Relaxed crystal structures

CaMg2N2 (P-3m1), relaxed in r2SCANh:
{"group": "P-3m1", "cell": {"a": 3.524, "c": 6.039}, "sites": [["Ca", "1a", 0, 0, 0], ["Mg", "2d", "1/3", "2/3", 0.3601], ["N", "2d", "1/3", "2/3", 0.7327]]}

Lu2PtN2 (I4/mmm), relaxed in r2SCAN:
{"group": "I4/mmm", "cell": {"a": 3.342, "c": 12.601}, "sites": [["Lu", "4e", 0, 0, 0.3448], ["Pt", "2a", 0, 0, 0], ["N", "4e", 0, 0, 0.1661]]}

Na2SiN2 (Ibam), relaxed in r2SCAN:
{"group": "Ibam", "cell": {"a": 5.461, "b": 9.413, "c": 4.806}, "sites": [["Na", "8j", 0.1167, 0.3434, 0], ["Si", "4a", 0, 0, 0.25], ["N", "8j", 0.1751, 0.0926, 0]]}
